Relaxed structures from a DFT study of an O vacancy near the interface of SiO2 on the polar faces of GaN

They can include metastable forms and reference structures, such as a clean host or a free molecule. Learned potentials proposed many of the starting structures, and made any amorphous part.

A reaction's end (Ga79H8N75O72Si33), relaxed in HSE06:
267
Lattice="11.4786 0 0 -0.4415 11.4701 0 0.483 -0.349 25.1699" pbc="T T T"
N 2.304 8.848 0.423
N 8.452 7.201 0.51
N 4.585 11.111 0.614
N 9.375 4.182 0.696
N 6.241 4.873 0.737
N 3.215 5.727 0.71
N 0.112 6.481 0.707
N 5.405 8.003 0.69
N 1.886 0.46 0.823
N 1.001 3.466 0.841
N 10.706 9.564 0.813
N 7.711 10.345 0.85
N 10.305 1.188 0.902
N 7.19 1.92 0.895
N 4.101 2.715 0.959
Ga 10.249 7.736 1.244
Ga 4.065 9.341 1.215
Ga 8.005 5.427 1.257
Ga 1.875 7.063 1.251
Ga 7.19 8.54 1.323
Ga 1.026 10.088 1.297
Ga 6.752 0.111 1.388
Ga 3.707 0.879 1.352
Ga 8.969 2.431 1.43
Ga 2.754 3.99 1.428
Ga 11.116 4.739 1.353
Ga 4.989 6.193 1.363
Ga 0.558 1.699 1.483
Ga 5.87 3.179 1.515
Ga 9.449 10.887 1.484
N 8.047 5.491 3.246
N 1.885 7.047 3.234
N 10.239 7.775 3.23
N 4.077 9.314 3.212
N 6.739 0.119 3.344
N 3.661 0.886 3.327
N 11.134 4.722 3.311
N 4.972 6.251 3.301
N 7.176 8.532 3.273
N 1.009 10.07 3.263
N 0.571 1.674 3.404
N 8.94 2.436 3.379
N 5.856 3.186 3.427
N 2.752 3.975 3.36
N 9.405 10.844 3.406
Ga 3.2 5.77 3.932
Ga 0.107 6.523 3.887
Ga 8.495 7.256 3.92
Ga 5.397 8.045 3.908
Ga 2.332 8.815 3.917
Ga 10.729 9.54 3.932
Ga 4.528 11.075 3.948
Ga 1.893 0.374 3.958
Ga 10.277 1.169 4.01
Ga 7.182 1.901 4.002
Ga 4.071 2.677 3.988
Ga 0.985 3.469 3.986
Ga 9.362 4.236 3.955
Ga 6.302 4.994 3.964
Ga 7.624 10.312 3.96
N 1.871 0.378 5.913
N 7.168 1.917 5.939
N 4.064 2.688 5.934
N 0.979 3.455 5.917
N 9.355 4.236 5.906
N 6.288 4.999 5.908
N 3.209 5.763 5.877
N 0.109 6.524 5.858
N 8.491 7.27 5.88
N 5.403 8.046 5.878
N 2.329 8.826 5.88
N 10.727 9.555 5.885
N 7.618 10.319 5.915
N 4.524 11.084 5.91
N 10.271 1.16 5.954
Ga 6.734 0.129 6.541
Ga 3.63 0.89 6.536
Ga 8.937 2.442 6.542
Ga 5.844 3.215 6.536
Ga 2.736 3.99 6.529
Ga 11.133 4.736 6.509
Ga 4.967 6.266 6.549
Ga 1.886 7.036 6.489
Ga 10.252 7.789 6.521
Ga 7.169 8.536 6.539
Ga 9.398 10.823 6.53
Ga 0.569 1.667 6.569
Ga 8.036 5.504 6.571
Ga 4.09 9.305 6.556
Ga 0.991 10.075 6.565
N 11.127 4.729 8.445
N 1.906 7.042 8.418
N 6.733 0.145 8.494
N 3.618 0.897 8.485
N 0.574 1.662 8.53
N 8.93 2.438 8.479
N 5.831 3.227 8.483
N 2.708 4.005 8.463
N 8.012 5.503 8.53
N 4.974 6.264 8.511
N 10.238 7.8 8.475
N 7.172 8.537 8.498
N 4.099 9.308 8.538
N 0.979 10.081 8.542
N 9.403 10.814 8.478
Ga 4.034 2.725 9.034
Ga 0.134 6.528 8.994
Ga 10.256 1.143 9.081
Ga 7.155 1.954 9.103
Ga 9.364 4.231 9.099
Ga 3.199 5.766 9.144
Ga 2.299 8.789 9.129
Ga 7.632 10.328 9.096
Ga 4.519 11.13 9.089
Ga 1.884 0.384 9.213
Ga 0.962 3.473 9.15
Ga 6.25 4.981 9.225
Ga 8.492 7.274 9.177
Ga 5.44 8.015 9.175
Ga 10.698 9.549 9.198
N 3.977 2.756 10.92
N 0.19 6.554 10.863
N 10.236 1.119 10.993
N 9.351 4.234 11.025
N 7.641 10.344 11.018
N 7.128 1.973 11.051
N 0.897 3.482 11.13
N 3.22 5.77 11.059
N 2.332 8.802 11.09
N 4.505 11.146 11.087
N 1.922 0.383 11.237
N 6.204 4.955 11.243
N 8.484 7.265 11.154
N 5.454 8.045 11.202
N 10.689 9.514 11.24
Ga 4.095 9.331 11.423
Ga 6.756 0.171 11.601
Ga 8.929 2.448 11.62
Ga 11.088 4.866 11.591
Ga 3.71 1.045 11.677
Ga 0.498 1.659 11.713
Ga 5.705 3.118 11.71
Ga 2.702 4.013 11.748
Ga 10.316 7.612 11.687
Ga 9.368 10.855 11.699
Ga 8.01 5.447 11.767
Ga 1.875 6.987 11.767
Ga 7.238 8.609 11.823
Ga 4.89 6.263 11.934
Ga 1.006 10.027 11.881
O 10.602 6.062 13.066
O 4.886 2.087 13.194
H 2.709 3.921 13.278
H 1.714 6.77 13.269
O 6.797 -0.027 13.371
O 11.619 1.174 13.429
O 9.156 2.323 13.404
O 8.176 5.332 13.561
O 7.541 9.062 13.587
O 0.996 9.396 13.592
O 4.76 6.428 13.757
O 8.996 11.228 13.809
Si 10.163 1.294 14.099
Si 7.442 10.57 14.15
Si 9.575 5.642 14.274
H 2.888 10.603 14.528
Si 4.96 2.413 14.808
O 3.085 8.116 14.848
Si 2.077 9.396 14.789
O 6.098 3.582 14.951
O 10.13 4.399 15.124
Si 3.876 6.707 15.081
H 4.679 10.069 15.229
O 3.517 2.934 15.332
O 2.786 5.498 15.279
O 9.535 6.936 15.262
O 10.384 1.782 15.625
O 5.372 1.115 15.662
O 0.951 3.502 15.74
O 6.967 10.794 15.683
Si 2.475 4.036 15.912
Si 5.371 11.064 16.027
Si 10.853 3.293 16.051
O 7.382 5.819 16.071
Si 6.785 4.294 16.237
O 1.399 9.51 16.241
O 4.755 6.82 16.49
Si 8.499 6.956 16.492
O 8.128 8.51 16.833
O 7.883 3.288 16.858
O 10.415 9.861 16.952
O 5.598 4.486 17.323
O 2.639 4.179 17.487
Si 0.439 9.541 17.514
O 10.352 3.449 17.599
O 4.92 10.806 17.564
Si 8.972 9.634 17.663
Si 5.269 5.998 17.823
O 9.133 6.434 17.886
O 8.115 10.973 17.957
Si 8.833 3.247 18.182
O 0.5 8.112 18.297
O 0.956 10.73 18.499
O 6.608 6.486 18.661
Si 2.803 4.883 18.905
O 4.069 5.9 18.893
O 8.681 1.869 18.995
Si 5.118 -0.191 19.098
Si 8.127 6.014 19.094
O 4.096 1.075 19.189
O 8.324 4.408 19.204
O 9.408 9.181 19.159
Si 8.127 0.379 19.263
O 1.501 5.776 19.261
O 6.554 0.382 19.555
Si 1.007 7.278 19.599
O 3.069 3.633 19.873
Si 1.316 -0.139 20.007
O 4.156 9.985 19.966
O 1.744 1.414 20.138
Si 3.245 2.064 20.179
O 2.268 8.088 20.197
O 8.594 6.713 20.467
Si 9.568 10.112 20.486
O 10.852 11.079 20.517
O 8.334 11.14 20.57
O 11.257 7.087 20.661
Si 2.961 9.37 20.902
O 1.859 10.543 21.005
Si 9.81 7.362 21.323
O 4.039 2.137 21.578
O 9.643 8.951 21.587
O 5.324 -0.007 22.372
O 3.272 8.885 22.429
Si 4.842 1.458 22.782
O 9.659 6.723 22.83
O 5.731 8.942 23.423
O 6.053 2.225 23.544
O 4.923 4.461 23.501
O 11.066 4.581 23.544
O 1.147 7.637 23.5
O 9.781 2.225 23.613
O 8.365 4.405 23.635
O 2.333 5.031 23.553
O 1.107 1.159 23.72
O 6.973 6.549 23.656
Si 2.321 8.686 23.749
O 7.78 -0.263 23.825
O 4.279 6.896 23.803
O 8.314 8.62 23.83
O 1.703 10.196 23.836
O 9.899 10.642 23.844
Ga 5.598 10.678 23.806
O 3.675 1.087 23.915
Ga 0.771 5.889 23.917
Si 8.526 7.034 23.94
Si 9.793 3.762 24.042
Ga 6.605 3.985 23.952
Ga 10.845 0.883 24.098
Si 3.78 5.369 24.085
Si 5.738 7.541 24.092
Si 2.321 0.277 24.232
Si 8.436 10.151 24.253
H 7.645 1.532 25.041
H 1.495 3.067 24.989
H 11.127 9.337 24.969
H 4.649 2.378 25.114
